Relaxed structures from a DFT study of a free-standing (100) film of 6 cation layers cut from α-PbO2-type (Pbcn) GeO2; indexed on a 4.3 × 5.3 × 4.8 Å cell, bare

They can include metastable forms, forms that only their symmetry keeps from distorting, and reference structures, such as a clean host or a free molecule. Many lattices were held, and may come from another functional. Learned potentials proposed many of the starting structures, and made any amorphous part.

A film (12 Ge and 24 O atoms), relaxed in r2SCAN+rVV10:
36
Lattice="4.773 0 0 0 5.3237 0 0 0 26.8" pbc="T T F"
O 0.313 0.5 7.015
O 2.7 4.816 7.016
Ge 3.664 0.614 8.056
Ge 1.277 4.703 8.056
O 2.054 0.695 9.082
O 4.384 2.035 9.117
O 1.997 3.283 9.117
O 4.441 4.624 9.083
Ge 1.168 1.872 10.173
Ge 3.554 3.447 10.173
O 2.751 2.072 11.186
O 0.364 3.247 11.186
O 0.364 0.607 11.315
O 2.751 4.712 11.315
Ge 3.572 0.83 12.321
Ge 1.185 4.49 12.321
O 1.997 0.606 13.317
O 4.383 4.715 13.317
O 4.383 2.053 13.483
O 1.997 3.268 13.483
Ge 1.185 1.829 14.479
Ge 3.572 3.492 14.479
O 2.75 2.051 15.485
O 0.364 3.27 15.485
O 0.364 0.586 15.614
O 2.75 4.735 15.614
Ge 3.554 0.786 16.627
Ge 1.168 4.535 16.627
O 1.997 0.623 17.683
O 4.441 1.963 17.717
O 2.054 3.358 17.717
O 4.383 4.699 17.683
Ge 1.277 2.044 18.744
Ge 3.664 3.278 18.744
O 2.7 2.157 19.785
O 0.313 3.165 19.785
